Relaxed structures: YPd4P2

One point defect at a time was put into YPd4P2: P vacancy; Y vacancy; Pd vacancy. The perfect cell has 28 atoms. Its lattice was held, and the atoms relaxed.

YPd4P2 (P42/mnm), relaxed in r2SCAN (VASP):
{"group": "P4_2/mnm", "cell": {"a": 7.668, "c": 3.807}, "sites": [["P", "4f", 0.2249, 0.7751, 0.5], ["Pd", "8i", 0.0731, 0.3214, 0.5], ["Y", "2a", 0, 0, 0]]}

YPd4P2 (P42/mnm), relaxed in PBEsol (VASP):
{"group": "P4_2/mnm", "cell": {"a": 7.553, "c": 3.815}, "sites": [["P", "4f", 0.224, 0.776, 0.5], ["Pd", "8i", 0.0774, 0.3258, 0.5], ["Y", "2a", 0, 0, 0]]}

A neutral P vacancy in YPd4P2 (P42/mnm), 28-atom cell, relaxed in r2SCAN (VASP):
{"group": "Imm2", "cell": {"a": 7.614, "b": 10.845, "c": 10.845}, "sites": [["P", "2a", 0, 0, 0.7372], ["P", "2b", 0, 0.5, 0.2211], ["P", "2b", 0, 0.5, 0.7728], ["P", "8e", 0.2479, 0.2739, 0.4999], ["Pd", "4d", 0, 0.1857, 0.6188], ["Pd", "4d", 0, 0.1948, 0.3708], ["Pd", "4d", 0, 0.2954, 0.1272], ["Pd", "4d", 0, 0.3007, 0.8796], ["Pd", "8e", 0.2394, 0.3747, 0.6972], ["Pd", "8e", 0.2483, 0.1244, 0.8018], ["Y", "2a", 0, 0, 0.0242], ["Y", "2b", 0, 0.5, 0.4938], ["Y", "4c", 0.2497, 0.5, 0.9933]]}

A neutral P vacancy in YPd4P2 (P42/mnm), 28-atom cell, relaxed in PBEsol (VASP):
{"group": "Imm2", "cell": {"a": 7.63, "b": 10.681, "c": 10.681}, "sites": [["P", "2a", 0, 0, 0.736], ["P", "2b", 0, 0.5, 0.2216], ["P", "2b", 0, 0.5, 0.7737], ["P", "8e", 0.2473, 0.2743, 0.5], ["Pd", "4d", 0, 0.1904, 0.6203], ["Pd", "4d", 0, 0.1965, 0.3711], ["Pd", "4d", 0, 0.2937, 0.1267], ["Pd", "4d", 0, 0.2958, 0.8783], ["Pd", "8e", 0.2416, 0.3746, 0.7004], ["Pd", "8e", 0.2499, 0.1247, 0.7988], ["Y", "2a", 0, 0, 0.0224], ["Y", "2b", 0, 0.5, 0.4956], ["Y", "4c", 0.2496, 0.5, 0.9926]]}

A neutral Y vacancy in YPd4P2 (P42/mnm), 28-atom cell, relaxed in r2SCAN (VASP):
{"group": "Immm", "cell": {"a": 7.614, "b": 10.845, "c": 10.845}, "sites": [["P", "4g", 0, 0.264, 0], ["P", "4h", 0, 0.2272, 0.5], ["P", "8m", 0.2471, 0.5, 0.273], ["Pd", "8l", 0, 0.1239, 0.3004], ["Pd", "8l", 0, 0.3756, 0.1931], ["Pd", "16o", 0.2499, 0.1962, 0.1245], ["Y", "2b", 0, 0.5, 0.5], ["Y", "4f", 0.2486, 0, 0.5]]}

A neutral Y vacancy in YPd4P2 (P42/mnm), 28-atom cell, relaxed in PBEsol (VASP):
{"group": "Immm", "cell": {"a": 7.63, "b": 10.681, "c": 10.681}, "sites": [["P", "4g", 0, 0.2637, 0], ["P", "4h", 0, 0.2263, 0.5], ["P", "8m", 0.2478, 0.5, 0.2733], ["Pd", "8l", 0, 0.1243, 0.2981], ["Pd", "8l", 0, 0.3752, 0.1959], ["Pd", "16o", 0.2497, 0.3011, 0.3751], ["Y", "2b", 0, 0.5, 0.5], ["Y", "4f", 0.2485, 0, 0.5]]}

A neutral Pd vacancy in YPd4P2 (P42/mnm), 28-atom cell, relaxed in r2SCAN (VASP):
27
Lattice="0 0 7.6139 7.6682 0 3.807 0 7.6682 3.807" pbc="T T T"
Pd 0.624 2.551 1.792
Pd 2.477 0.575 1.907
Pd 4.395 1.341 3.807
P 2.118 2.127 3.807
Pd 1.376 4.408 3.807
Y 0.002 7.634 3.807
Pd 2.477 0.575 5.707
P 5.955 1.734 5.701
Y 3.786 3.809 5.741
P 1.716 5.961 5.664
Pd 0.624 2.551 5.822
Y 7.653 0.1 7.614
Pd 4.497 1.302 7.614
P 2.169 2.112 7.614
Pd 6.373 3.289 7.614
P 5.429 5.523 7.614
Pd 3.027 6.201 7.614
P 5.955 1.734 9.527
Y 3.786 3.809 9.487
Pd 5.186 7.043 9.461
Pd 7.169 5.187 9.603
P 1.716 5.961 9.564
Pd 6.233 3.287 11.421
P 5.607 5.582 11.421
Pd 3.314 6.303 11.421
Pd 7.169 5.187 13.239
Pd 5.186 7.043 13.381

A neutral Pd vacancy in YPd4P2 (P42/mnm), 28-atom cell, relaxed in PBEsol (VASP):
27
Lattice="0 0 7.63 7.5528 0 3.815 0 7.5528 3.815" pbc="T T T"
Pd 0.64 2.54 1.812
Pd 2.461 0.589 1.912
Pd 4.347 1.294 3.815
P 2.085 2.095 3.815
Pd 1.334 4.361 3.815
Y 0.002 7.536 3.815
Pd 2.461 0.589 5.718
P 5.875 1.702 5.712
Y 3.75 3.761 5.746
P 1.676 5.867 5.692
Pd 0.64 2.54 5.818
Y 7.537 0.074 7.63
Pd 4.427 1.271 7.63
P 2.125 2.105 7.63
Pd 6.306 3.194 7.63
P 5.384 5.441 7.63
Pd 2.991 6.133 7.63
P 5.875 1.702 9.548
Y 3.75 3.761 9.514
Pd 5.069 6.926 9.491
Pd 7.012 5.083 9.589
P 1.676 5.867 9.568
Pd 6.183 3.209 11.445
P 5.515 5.492 11.445
Pd 3.223 6.239 11.445
Pd 7.012 5.083 13.301
Pd 5.069 6.926 13.399
